Relaxed structures from a DFT study of an In dangling bond (backed by two As and one O) near the interface of HfO2 on In-terminated InAs(001)

They can include metastable forms and reference structures, such as a clean host or a free molecule. Learned potentials proposed many of the starting structures, and made any amorphous part.

A reaction's end (As40H3Hf42In48O96, net moment 1 μB), relaxed in r2SCAN:
229
Lattice="12.2171 0 0 0 12.2171 0 -0.5656 0.4822 28.2393" pbc="T T T"
O 0.914 0.741 0.052
In 5.888 3.26 0.229
In 12.08 2.76 0.277
In 8.617 6.889 0.408
In 9.291 11.914 0.456
In 2.86 0.086 0.793
In 2.773 6.523 0.758
As 10.678 7.952 1.597
As 1.235 4.631 1.723
As 7.385 4.895 1.698
As 10.387 1.618 1.847
As 7.368 10.786 1.787
As 4.578 1.667 1.937
As 4.545 8.025 1.858
As 1.298 10.66 2.048
In 11.925 6.227 3.21
In 9.051 9.282 3.244
In 2.919 3.239 3.265
In 8.874 3.299 3.266
In 6.001 0.108 3.447
In 12.013 0.131 3.376
In 5.924 6.333 3.364
In 2.919 9.262 3.517
As 1.386 1.694 4.802
As 10.471 4.722 4.815
As 4.382 4.776 4.84
As 1.302 7.658 4.837
As 7.528 7.808 4.842
As 7.489 1.718 4.886
As 10.471 10.825 4.869
As 4.453 10.835 4.965
In 12.067 3.209 6.323
In 12.049 9.274 6.338
In 2.875 0.176 6.385
In 8.994 0.151 6.407
In 5.91 3.233 6.368
In 2.845 6.228 6.418
In 8.986 6.248 6.383
In 6.013 9.301 6.421
As 4.386 1.71 7.907
As 10.578 1.66 7.868
As 1.312 4.726 7.941
As 7.44 4.746 7.907
As 4.444 7.754 7.881
As 10.525 7.769 7.893
As 1.402 10.777 7.865
As 7.512 10.827 7.966
In 9.037 3.208 9.338
In 2.962 9.283 9.426
In -0.146 12.287 9.367
In 5.906 12.362 9.395
In 2.866 3.223 9.453
In -0.176 6.303 9.472
In 5.923 6.264 9.471
In 9.032 9.249 9.485
As 7.507 1.672 10.82
As 1.326 1.631 10.898
As 10.458 4.77 10.933
As 4.351 4.789 11.001
As 1.42 7.803 10.991
As 7.457 7.76 11.044
As 10.69 10.688 10.963
As 4.495 10.78 10.98
In 9.034 12.251 12.211
In 6.05 3.284 12.31
In -0.236 3.181 12.352
In 2.889 12.326 12.367
In 8.962 6.228 12.588
In 2.834 6.3 12.629
In 6.021 9.311 12.645
In 0.109 9.364 12.68
As 4.566 1.636 13.67
As 10.259 1.725 13.736
As 1.3 4.547 14.012
As 10.777 7.557 14.023
As 7.815 10.79 14.007
As 7.352 4.691 14.135
As 4.295 7.945 14.18
As 1.554 11.073 14.249
In 3.15 3.134 15.219
In 6.062 12.346 15.154
In 11.878 0.478 15.285
In 8.523 2.734 15.486
In 11.583 5.492 15.507
In 5.611 6.109 15.493
In 9.633 9.345 15.493
O 7.729 8.113 15.902
In 3.217 9.709 15.929
O 11.096 10.852 16.027
O 10.057 4.173 16.14
O 3.935 4.891 16.078
H 7.007 8.707 16.149
O 5.265 10.746 16.227
O 6.665 1.697 16.488
O 2.722 1.718 16.627
H 7.953 7.45 16.709
O -0.158 2.055 16.79
O 9.404 1.725 17.197
O 1.486 9.23 17.328
O 10.643 8.428 17.457
O 11.758 5.424 17.7
O 5.576 6.373 17.69
O 8.319 6.564 17.705
Hf -0.306 10.175 17.739
Hf 10.679 3.253 17.829
O 4.074 9.089 17.815
Hf 1.435 1.736 18.02
Hf 3.844 5.292 18.068
Hf 5.632 10.391 18.2
Hf 5.807 1.825 18.296
O 4.66 3.367 18.325
O 0.743 11.959 18.264
Hf 10.187 6.748 18.503
O 7.501 11.431 18.516
O 4.855 12.301 18.509
O 2.239 3.928 18.56
O 10.074 10.915 18.609
O 2.276 6.555 18.695
Hf 9.042 0.533 18.803
O 6.955 8.93 18.85
O 9.695 4.645 19.14
Hf 6.951 6.838 19.114
Hf 2.52 8.692 19.071
O 0.07 3.132 19.211
O 7.52 2.046 19.299
Hf 0.733 5.197 19.441
O 2.54 1.282 19.689
O 9.997 2.163 19.651
O 0.407 9.656 19.674
Hf 8.609 9.997 19.736
O 2.866 10.598 19.77
O 11.711 6.938 19.93
O 8.983 7.803 19.873
O 4.33 5.123 20.061
O 7.186 5.082 20.098
O 4.37 7.909 20.176
Hf 3.423 3.239 20.255
Hf 8.44 3.529 20.333
O 5.317 10.458 20.271
O 4.993 1.906 20.445
Hf 1.198 11.547 20.395
Hf 4.206 12.136 20.483
O 11.697 12.559 20.563
O 8.97 11.88 20.746
O 2.105 4.951 20.989
Hf 11.512 2.415 21.105
O 1.814 7.89 21.083
O 10.194 9.568 21.24
Hf -0.084 8.469 21.278
O -0.323 4.591 21.378
Hf 3.435 6.538 21.406
O 6.846 7.335 21.424
Hf 5.571 8.934 21.547
O 7.639 9.786 21.699
O 1.217 2.562 21.808
O 2.617 12.196 21.84
O 5.782 12.367 21.906
O 6.94 3.31 22.048
O 9.701 3.274 21.99
O 8.842 5.885 22.045
Hf 8.855 7.988 22.014
Hf 10.547 11.549 22.087
O 0.378 10.481 22.16
O 3.705 2.972 22.293
Hf 6.881 5.318 22.36
O 4.986 5.687 22.51
Hf 5.471 1.984 22.607
O 10.833 7.472 22.637
O 11.172 1.201 22.706
Hf 10.534 5.132 22.811
O 4.158 8.119 22.778
Hf 1.388 4.507 22.886
Hf 2.288 1.491 23.234
Hf 7.135 11.445 23.173
O 2.713 5.911 23.311
O 5.566 10.14 23.265
O 9.015 12.3 23.407
O 0.06 5.68 23.833
Hf 9.831 1.972 23.998
O 8.576 8.083 23.971
O 10.82 10.658 24.04
O 4.061 1.085 24.08
O 6.67 1.082 24.092
O 11.09 3.544 24.116
O 0.986 0.446 24.343
O 1.845 3.196 24.315
O 6.824 5.366 24.359
Hf 4.504 6.169 24.438
Hf 0.702 10.614 24.379
Hf 4.237 9.285 24.579
O 9.806 5.764 24.673
O 0.363 8.604 24.688
O 2.723 10.614 24.728
Hf 10.572 7.846 24.808
O 8.369 3.052 24.874
O 7.75 10.565 24.963
O 5.743 7.839 25.052
O 3.174 7.67 25.265
O 4.115 4.55 25.404
O 10.63 0.976 25.536
Hf 11.563 4.829 25.721
Hf 7.455 8.612 25.724
Hf 9.604 11.229 25.67
Hf 6.995 1.848 25.95
Hf 8.244 4.892 25.902
O 9.694 9.155 26.038
Hf 3.901 12.279 26.004
Hf 1.331 7.386 26.102
O 5.04 10.457 26.064
O 1.351 5.354 26.184
Hf 0.34 1.016 26.307
Hf 2.523 3.685 26.291
O 11.507 6.841 26.256
O 0.197 11.122 26.319
O 2.415 1.472 26.451
O 8.212 0.513 26.642
O 0.242 3.137 26.573
O 8.086 6.786 26.598
O 5.268 1.289 26.687
O 6.899 3.66 26.967
O 10.005 4.367 26.955
H 2.885 6.722 27.395
O 1.015 8.463 27.741
O 6.921 8.918 27.661
O 10.079 11.197 27.674
O 3.486 11.515 27.851
O 3.372 4.079 27.979
In -0.418 10.014 28.185
In 5.171 10.122 28.227

A reaction's end (As40H3Hf42In48O96, net moment 1 μB), relaxed in r2SCAN:
229
Lattice="12.2171 0 0 0 12.2171 0 -0.5656 0.4822 28.2393" pbc="T T T"
O 0.938 0.74 0.046
In 5.93 3.255 0.231
In 12.103 2.751 0.267
In 8.632 6.889 0.427
In 9.312 11.927 0.436
In 2.89 0.076 0.771
In 2.789 6.537 0.771
As 10.683 7.974 1.604
As 1.235 4.644 1.71
As 7.384 4.907 1.713
As 10.392 1.631 1.839
As 7.373 10.807 1.763
As 4.578 1.676 1.929
As 4.551 8.048 1.868
As 1.303 10.671 2.034
In 11.917 6.235 3.202
In 9.032 9.302 3.236
In 2.904 3.244 3.255
In 8.87 3.301 3.267
In 5.99 0.109 3.435
In 12.004 0.134 3.364
In 5.907 6.344 3.371
In 2.902 9.272 3.518
As 1.353 1.717 4.794
As 10.446 4.747 4.811
As 4.344 4.795 4.837
As 1.27 7.679 4.835
As 7.493 7.843 4.84
As 7.455 1.735 4.88
As 10.438 10.852 4.863
As 4.422 10.861 4.961
In 12.027 3.228 6.321
In 11.998 9.29 6.328
In 2.831 0.196 6.376
In 8.951 0.174 6.406
In 5.864 3.247 6.357
In 2.796 6.24 6.418
In 8.95 6.279 6.366
In 5.957 9.319 6.428
As 4.32 1.744 7.902
As 10.515 1.701 7.869
As 1.252 4.754 7.949
As 7.376 4.794 7.876
As 4.357 7.794 7.888
As 10.473 7.795 7.895
As 1.328 10.815 7.851
As 7.451 10.857 7.966
In 8.968 3.275 9.315
In 5.827 0.17 9.384
In 5.847 6.291 9.447
In 2.833 9.301 9.43
In 11.999 12.318 9.363
In 2.795 3.244 9.463
In 11.974 6.327 9.487
In 8.966 9.276 9.477
As 7.411 1.752 10.772
As 1.223 1.677 10.906
As 4.362 10.823 10.948
As 4.266 4.841 10.994
As 10.367 4.821 10.952
As 7.38 7.78 11.019
As 1.284 7.855 11.046
As 10.612 10.719 10.96
In 8.958 12.343 12.117
In 5.968 3.343 12.3
In 11.876 3.225 12.375
In 2.745 12.335 12.373
In 2.743 6.342 12.628
In 8.865 6.275 12.614
In 5.881 9.326 12.552
In -0.09 9.36 12.773
As 4.424 1.705 13.601
As 10.179 1.723 13.747
As 7.601 10.931 13.835
As 1.147 4.65 14.02
As 7.296 4.686 14.155
As 10.471 7.689 14.219
As 4.242 7.964 14.182
As 1.439 11.061 14.268
In 2.981 3.161 15.149
In 5.867 12.423 15.113
In 11.776 0.463 15.318
In 8.464 2.704 15.523
In 5.517 6.082 15.479
In 9.239 9.639 15.516
In 11.428 5.571 15.558
H 6.761 9.314 15.842
In 3.204 9.767 15.922
O 3.853 4.866 16.028
O 10.907 10.861 16.066
O 9.959 4.176 16.178
O 5.077 10.84 16.198
O 2.611 1.703 16.528
O 6.656 1.678 16.465
O 7.311 9.25 16.638
O -0.224 2.059 16.781
O 9.374 1.696 17.244
H 7.978 7.501 17.216
O 1.474 9.233 17.281
O 10.708 8.377 17.594
O 11.721 5.396 17.728
O 5.507 6.281 17.666
Hf 11.826 10.121 17.726
Hf 10.637 3.254 17.845
O 8.194 6.724 17.766
O 4.133 9.039 17.82
Hf 1.393 1.712 17.979
Hf 3.796 5.177 18.033
Hf 5.812 10.274 18.092
O 0.712 11.944 18.222
Hf 5.827 1.785 18.299
O 4.603 3.261 18.261
O 4.974 12.216 18.472
O 2.203 3.868 18.556
Hf 10.17 6.753 18.621
O 7.563 11.377 18.619
O 2.303 6.525 18.654
O 10.118 10.919 18.681
Hf 9.069 0.516 18.876
Hf 2.497 8.683 18.947
O 9.627 4.666 19.135
O 0.041 3.12 19.202
O 6.978 8.849 19.208
O 7.524 2.045 19.33
Hf 6.607 6.811 19.27
Hf 0.737 5.176 19.435
O 2.54 1.196 19.606
O 0.41 9.644 19.645
O 9.996 2.179 19.691
O 2.872 10.551 19.712
Hf 8.677 9.967 19.836
O 4.335 5.011 20.026
O 11.779 6.903 19.962
O 9.136 7.834 19.981
O 7.175 5.102 20.148
O 4.762 7.622 20.143
O 5.314 10.364 20.199
Hf 3.372 3.156 20.269
Hf 1.239 11.555 20.322
O 4.972 1.855 20.421
Hf 8.435 3.529 20.374
Hf 4.259 12.048 20.41
O 11.73 12.555 20.569
O 9.015 11.884 20.832
O 2.128 4.979 20.97
O 1.941 7.924 20.984
Hf 11.547 2.401 21.105
Hf 0.01 8.479 21.278
O 10.29 9.585 21.316
O -0.278 4.549 21.393
Hf 3.517 6.51 21.372
Hf 5.717 8.937 21.53
O 6.963 7.31 21.605
O 1.327 2.556 21.707
O 7.737 9.781 21.775
O 2.674 12.186 21.783
O 5.86 12.324 21.846
O 9.74 3.251 22.019
O 6.972 3.293 22.054
O 8.924 5.837 22.061
Hf 8.95 7.95 22.07
Hf 10.629 11.543 22.123
O 0.467 10.468 22.157
O 3.753 2.971 22.292
Hf 6.96 5.306 22.444
O 5.058 5.669 22.504
Hf 5.503 1.937 22.56
O 11.264 1.211 22.733
O 10.929 7.452 22.66
O 4.211 8.157 22.686
Hf 10.607 5.106 22.839
Hf 1.467 4.495 22.872
Hf 2.335 1.457 23.19
Hf 7.212 11.447 23.159
O 2.79 5.905 23.278
O 5.647 10.144 23.258
O 9.099 12.288 23.47
O 0.146 5.652 23.841
O 4.101 1.045 24.036
Hf 9.887 1.972 24.006
O 8.67 8.05 24.03
O 6.721 1.087 24.053
O 11.152 3.533 24.143
O 10.901 10.644 24.057
O 1.06 0.426 24.34
O 1.887 3.16 24.286
O 6.858 5.352 24.425
Hf 4.565 6.137 24.436
Hf 0.775 10.599 24.378
Hf 4.304 9.268 24.528
O 9.881 5.749 24.704
O 0.443 8.59 24.696
O 2.793 10.597 24.709
Hf 10.651 7.842 24.838
O 8.426 3.061 24.878
O 5.809 7.833 25.014
O 7.811 10.542 24.959
O 3.247 7.648 25.236
O 4.171 4.511 25.378
O 10.69 0.98 25.549
Hf 11.646 4.821 25.73
Hf 7.507 8.6 25.725
Hf 9.656 11.231 25.659
Hf 7.03 1.85 25.923
Hf 8.322 4.878 25.944
O 5.082 10.434 26.045
Hf 3.939 12.248 25.977
Hf 1.411 7.378 26.106
O 9.783 9.162 26.064
O 1.437 5.347 26.168
Hf 0.394 1.006 26.302
Hf 2.579 3.654 26.275
O 11.591 6.827 26.274
O 0.27 11.116 26.324
O 2.469 1.455 26.452
O 8.248 0.518 26.616
O 5.307 1.269 26.644
O 0.322 3.135 26.577
O 8.143 6.776 26.622
O 6.961 3.639 26.987
O 10.083 4.348 26.98
H 2.938 6.729 27.416
O 1.063 8.468 27.737
O 6.945 8.903 27.658
O 10.118 11.22 27.67
O 3.519 11.501 27.831
O 3.422 4.072 27.957
In -0.395 10.008 28.164
In 5.196 10.111 28.209

A reaction's end (As40H3Hf42In48O96, net moment 1 μB), relaxed in r2SCAN under constraints:
229
Lattice="12.2171 0 0 0 12.2171 0 -0.5656 0.4822 28.2393" pbc="T T T"
O 0.878 0.738 0.036
In 12.049 2.753 0.243
In 5.906 3.255 0.209
In 8.623 6.883 0.425
In 9.301 11.909 0.441
In 2.873 0.116 0.71
In 2.767 6.531 0.764
As 10.672 7.974 1.61
As 1.211 4.637 1.708
As 7.369 4.9 1.713
As 10.371 1.625 1.849
As 7.36 10.798 1.776
As 4.565 1.68 1.927
As 4.534 8.043 1.867
As 1.312 10.698 2.017
In 2.894 3.249 3.248
In 11.908 6.234 3.204
In 9.024 9.299 3.243
In 8.854 3.299 3.271
In 5.975 0.113 3.432
In 12.002 0.136 3.357
In 5.895 6.344 3.366
In 2.893 9.286 3.505
As 1.347 1.72 4.802
As 10.438 4.745 4.822
As 4.337 4.797 4.844
As 1.264 7.69 4.837
As 7.482 7.839 4.849
As 7.444 1.733 4.893
As 10.438 10.854 4.869
As 4.417 10.861 4.971
In 12.023 3.228 6.327
In 11.997 9.295 6.336
In 2.829 0.202 6.38
In 8.952 0.174 6.411
In 5.864 3.257 6.366
In 2.796 6.255 6.418
In 8.942 6.278 6.374
In 5.957 9.322 6.435
As 10.516 1.7 7.884
As 4.32 1.75 7.91
As 7.377 4.796 7.901
As 4.36 7.801 7.902
As 10.466 7.799 7.903
As 1.331 10.82 7.865
As 1.251 4.765 7.952
As 7.459 10.854 7.981
In 8.982 3.28 9.337
In 5.837 0.181 9.388
In 2.853 9.324 9.444
In 12.006 12.322 9.38
In 2.798 3.259 9.463
In 5.855 6.309 9.467
In 11.967 6.331 9.491
In 8.968 9.27 9.504
As 7.423 1.751 10.783
As 1.235 1.689 10.911
As 4.273 4.845 11.001
As 10.387 4.82 10.976
As 1.293 7.862 11.033
As 10.623 10.719 10.979
As 4.379 10.849 10.966
As 7.38 7.787 11.055
In 8.954 12.334 12.142
In 5.973 3.336 12.312
In 11.904 3.223 12.404
In 2.764 12.37 12.39
In 2.728 6.327 12.622
In 8.861 6.253 12.637
In 5.874 9.343 12.594
In -0.053 9.364 12.773
As 4.428 1.735 13.641
As 10.197 1.718 13.747
As 7.609 10.929 13.86
As 1.202 4.63 14.052
As 4.166 8.001 14.133
As 7.271 4.703 14.155
As 10.509 7.686 14.182
As 1.455 11.077 14.259
In 5.885 12.434 15.125
In 11.778 0.452 15.332
In 3.125 3.274 15.253
In 8.491 2.748 15.506
In 11.474 5.585 15.543
In 9.277 9.627 15.478
In 5.7 6.307 15.582
H 6.656 7.966 15.719
In 3.202 9.765 15.957
O 10.025 4.172 16.148
O 3.993 5.016 16.052
O 10.954 10.833 16.056
O 5.078 10.858 16.187
O 6.677 1.72 16.44
O 2.695 1.768 16.564
O 7.538 9.15 16.673
O -0.178 2.033 16.774
H 7.832 8.333 17.139
O 9.403 1.706 17.201
O 1.556 9.253 17.31
O 10.826 8.361 17.579
O 11.753 5.386 17.702
O 8.352 6.677 17.731
Hf -0.315 10.095 17.726
Hf 10.68 3.246 17.836
O 5.607 6.334 17.783
O 4.167 9.051 17.791
Hf 1.439 1.724 17.991
Hf 3.875 5.277 18.077
Hf 5.804 10.301 18.079
O 0.76 11.955 18.24
Hf 5.846 1.821 18.282
O 4.667 3.344 18.276
O 4.984 12.258 18.446
O 2.259 3.913 18.549
Hf 10.204 6.735 18.539
O 7.588 11.368 18.546
O 2.295 6.536 18.68
O 10.139 10.885 18.659
Hf 9.109 0.489 18.818
O 9.69 4.607 19.148
Hf 2.609 8.671 19.057
O 0.089 3.11 19.193
Hf 7.011 6.79 19.153
O 6.909 8.86 19.212
O 7.557 2.003 19.294
Hf 0.765 5.182 19.435
O 2.585 1.25 19.622
O 10.034 2.135 19.657
O 0.439 9.636 19.66
O 2.899 10.579 19.729
Hf 8.658 9.97 19.807
O 9.07 7.785 19.94
O 11.765 6.88 19.971
O 7.217 5.034 20.146
O 4.35 5.078 20.069
Hf 3.43 3.205 20.245
O 4.379 7.877 20.159
O 5.353 10.447 20.174
Hf 1.234 11.53 20.345
O 5.021 1.892 20.404
Hf 8.462 3.474 20.354
Hf 4.262 12.1 20.397
O 11.733 12.539 20.567
O 9.007 11.865 20.78
O 2.126 4.947 20.988
Hf 11.552 2.387 21.102
O 1.864 7.883 21.086
Hf -0.036 8.442 21.263
O 10.244 9.56 21.285
O -0.292 4.541 21.394
Hf 3.482 6.516 21.413
O 6.894 7.286 21.499
Hf 5.648 8.923 21.453
O 7.702 9.766 21.747
O 1.281 2.54 21.758
O 2.67 12.184 21.787
O 5.834 12.341 21.86
O 9.734 3.231 22.006
O 6.981 3.262 22.062
O 8.886 5.849 22.08
Hf 8.898 7.949 22.055
Hf 10.605 11.527 22.103
O 0.428 10.473 22.163
O 3.74 2.938 22.278
Hf 6.919 5.282 22.38
O 5.018 5.62 22.522
Hf 5.502 1.942 22.578
O 11.232 1.188 22.721
O 10.879 7.45 22.659
O 4.246 8.08 22.745
Hf 10.58 5.104 22.824
Hf 1.435 4.481 22.883
Hf 7.172 11.42 23.149
Hf 2.327 1.45 23.189
O 5.597 10.127 23.203
O 2.749 5.891 23.318
O 9.061 12.274 23.431
O 0.108 5.649 23.838
Hf 9.855 1.96 23.982
O 8.627 8.049 24.014
O 4.086 1.048 24.067
O 6.698 1.062 24.074
O 11.12 3.525 24.135
O 10.868 10.637 24.052
O 1.046 0.426 24.346
O 1.887 3.154 24.302
O 6.862 5.349 24.386
Hf 4.547 6.147 24.437
Hf 0.751 10.595 24.363
Hf 4.292 9.263 24.526
O 9.853 5.743 24.699
O 0.409 8.591 24.696
O 2.769 10.584 24.702
Hf 10.619 7.834 24.824
O 8.403 3.039 24.884
O 7.778 10.536 24.953
O 5.785 7.83 25.052
O 3.219 7.659 25.249
O 4.156 4.531 25.412
O 10.654 0.966 25.531
Hf 11.614 4.819 25.723
Hf 7.491 8.594 25.731
Hf 9.627 11.219 25.651
Hf 7.012 1.834 25.932
Hf 8.282 4.879 25.907
O 5.073 10.446 26.034
Hf 3.925 12.249 25.976
Hf 1.384 7.379 26.098
O 9.743 9.151 26.055
O 1.406 5.347 26.172
Hf 0.357 1.006 26.288
Hf 2.554 3.663 26.28
O 11.559 6.827 26.266
O 0.243 11.116 26.318
O 2.443 1.441 26.502
O 8.224 0.5 26.632
O 0.296 3.133 26.569
O 8.116 6.766 26.626
O 5.284 1.272 26.667
O 6.93 3.641 26.976
O 10.058 4.339 26.976
H 2.92 6.72 27.416
O 1.04 8.464 27.738
O 6.935 8.908 27.669
O 10.097 11.201 27.667
O 3.512 11.487 27.837
O 3.386 4.064 27.978
In -0.397 10.02 28.158
In 5.184 10.112 28.202

A reaction's end (As40H3Hf42In48O96, net moment 1 μB), relaxed in r2SCAN:
229
Lattice="12.2171 0 0 0 12.2171 0 -0.5656 0.4822 28.2393" pbc="T T T"
O 0.891 0.736 0.053
In 5.891 3.263 0.227
In 12.059 2.757 0.265
In 8.62 6.884 0.416
In 9.295 11.91 0.453
In 2.863 0.097 0.757
In 2.772 6.52 0.757
As 10.677 7.959 1.597
As 1.224 4.631 1.711
As 7.38 4.898 1.703
As 10.378 1.619 1.849
As 7.364 10.788 1.777
As 4.574 1.669 1.929
As 4.541 8.027 1.858
As 1.306 10.674 2.034
In 2.91 3.243 3.249
In 11.922 6.23 3.201
In 9.043 9.291 3.235
In 8.867 3.301 3.264
In 5.994 0.108 3.434
In 12.013 0.133 3.364
In 5.917 6.339 3.364
In 2.912 9.27 3.507
As 1.374 1.707 4.793
As 10.463 4.733 4.808
As 4.365 4.783 4.831
As 1.291 7.67 4.828
As 7.517 7.825 4.835
As 7.472 1.725 4.879
As 10.46 10.838 4.86
As 4.441 10.846 4.957
In 12.057 3.223 6.314
In 12.033 9.284 6.324
In 2.863 0.191 6.37
In 8.984 0.168 6.397
In 5.892 3.243 6.355
In 2.83 6.239 6.408
In 8.98 6.27 6.366
In 5.997 9.314 6.414
As 1.378 10.798 7.847
As 4.363 1.73 7.899
As 10.56 1.685 7.86
As 1.298 4.742 7.938
As 7.42 4.775 7.877
As 4.419 7.774 7.873
As 10.517 7.781 7.891
As 7.495 10.846 7.956
In 9.022 3.257 9.309
In 5.887 0.166 9.376
In 5.9 6.276 9.449
In 2.92 9.3 9.407
In -0.161 12.31 9.354
In 2.847 3.24 9.454
In -0.184 6.318 9.476
In 9.019 9.27 9.466
As 7.471 1.737 10.775
As 1.295 1.659 10.898
As 10.44 4.793 10.935
As 10.675 10.708 10.946
As 4.441 10.816 10.949
As 4.331 4.816 10.997
As 1.403 7.823 11.006
As 7.441 7.77 11.014
In 9.028 12.335 12.114
In 6.03 3.321 12.312
In 11.953 3.203 12.368
In 2.848 12.352 12.372
In 2.833 6.325 12.643
In 8.947 6.26 12.582
In 5.949 9.311 12.559
In 0.075 9.373 12.689
As 4.513 1.69 13.658
As 10.251 1.712 13.744
As 7.688 10.91 13.84
As 1.252 4.6 14.021
As 7.364 4.694 14.145
As 10.702 7.617 14.075
As 4.32 7.96 14.207
As 1.544 11.069 14.255
In 3.077 3.151 15.229
In 9.546 9.628 15.236
In 5.973 12.392 15.156
In 11.887 0.482 15.304
In 8.519 2.71 15.504
In 11.527 5.518 15.541
In 5.584 6.055 15.505
H 7.113 8.755 15.848
In 3.233 9.74 15.956
O 11.054 10.862 16.043
O 3.902 4.895 16.082
O 10.031 4.158 16.16
O 5.224 10.787 16.234
O 7.877 8.808 16.442
O 6.674 1.703 16.483
O 2.713 1.702 16.617
O -0.148 2.06 16.782
H 8.064 7.86 16.903
O 9.423 1.686 17.201
O 1.533 9.253 17.324
O 10.825 8.354 17.57
O 11.757 5.376 17.721
O 5.593 6.347 17.69
O 8.338 6.695 17.661
Hf -0.323 10.092 17.736
Hf 10.682 3.235 17.842
O 4.117 9.075 17.822
Hf 1.435 1.705 18.028
Hf 3.84 5.297 18.083
Hf 5.682 10.374 18.203
Hf 5.817 1.826 18.303
O 4.669 3.368 18.32
O 0.751 11.959 18.282
Hf 10.209 6.73 18.53
O 7.537 11.375 18.517
O 4.892 12.288 18.503
O 2.25 3.926 18.564
O 10.096 10.88 18.631
O 2.272 6.55 18.699
Hf 9.074 0.495 18.812
O 9.671 4.622 19.13
Hf 6.976 6.82 19.109
Hf 2.553 8.687 19.077
O 6.884 8.897 19.094
O 0.08 3.103 19.219
O 7.536 2.014 19.296
Hf 0.745 5.172 19.455
O 2.573 1.296 19.682
O 10.005 2.144 19.656
O 0.423 9.63 19.675
Hf 8.623 9.97 19.774
O 2.871 10.599 19.757
O 9.005 7.777 19.898
O 11.727 6.89 19.972
O 4.341 5.125 20.061
O 7.196 5.066 20.099
Hf 3.439 3.232 20.25
O 4.353 7.901 20.175
Hf 8.44 3.5 20.34
O 5.307 10.475 20.265
O 5.018 1.906 20.437
Hf 1.191 11.516 20.386
Hf 4.205 12.14 20.474
O 11.694 12.537 20.574
O 8.974 11.858 20.76
O 2.12 4.932 20.999
Hf 11.519 2.389 21.115
O 1.827 7.879 21.102
Hf -0.072 8.442 21.285
O 10.205 9.547 21.26
O -0.314 4.56 21.388
Hf 3.448 6.528 21.42
O 6.859 7.301 21.463
Hf 5.603 8.923 21.504
O 7.66 9.77 21.73
O 1.22 2.542 21.817
O 2.613 12.183 21.828
O 5.785 12.362 21.908
O 9.708 3.247 21.996
O 6.955 3.291 22.047
Hf 8.864 7.958 22.036
O 8.857 5.856 22.055
Hf 10.556 11.526 22.103
O 0.381 10.463 22.168
O 3.709 2.944 22.288
Hf 6.889 5.302 22.368
O 4.987 5.634 22.52
Hf 5.481 1.972 22.609
O 11.181 1.179 22.722
O 10.842 7.452 22.655
Hf 10.547 5.109 22.819
O 4.204 8.085 22.768
Hf 1.403 4.485 22.893
Hf 2.294 1.467 23.228
O 5.57 10.124 23.239
Hf 7.136 11.429 23.173
O 2.719 5.898 23.323
O 9.02 12.279 23.422
O 0.073 5.656 23.839
Hf 9.831 1.957 24
O 8.588 8.059 23.991
O 4.064 1.066 24.085
O 6.677 1.074 24.095
O 11.094 3.525 24.127
O 10.829 10.641 24.053
O 1.862 3.174 24.321
O 1.001 0.431 24.354
O 6.835 5.355 24.368
Hf 4.515 6.151 24.44
Hf 0.714 10.599 24.381
Hf 4.253 9.268 24.559
O 9.819 5.746 24.685
O 0.371 8.591 24.694
O 2.734 10.593 24.717
Hf 10.581 7.832 24.821
O 8.375 3.042 24.883
O 7.748 10.546 24.965
O 5.75 7.826 25.061
O 3.183 7.661 25.256
O 4.127 4.535 25.414
O 10.631 0.963 25.541
Hf 11.577 4.817 25.724
Hf 7.461 8.597 25.731
Hf 9.602 11.216 25.669
Hf 8.254 4.881 25.907
Hf 6.995 1.838 25.953
O 9.702 9.146 26.049
Hf 3.905 12.26 25.998
Hf 1.345 7.376 26.101
O 5.046 10.445 26.052
O 1.367 5.344 26.184
Hf 0.338 1.005 26.308
Hf 2.53 3.67 26.296
O 11.521 6.827 26.264
O 0.214 11.111 26.326
O 2.42 1.453 26.483
O 8.211 0.501 26.642
O 0.257 3.128 26.574
O 8.094 6.772 26.611
O 5.269 1.272 26.686
O 6.905 3.65 26.975
O 10.02 4.349 26.967
H 2.897 6.72 27.398
O 1.022 8.456 27.739
O 6.923 8.908 27.667
O 10.083 11.192 27.674
O 3.492 11.494 27.848
O 3.372 4.078 27.986
In -0.411 10.01 28.179
In 5.172 10.112 28.218
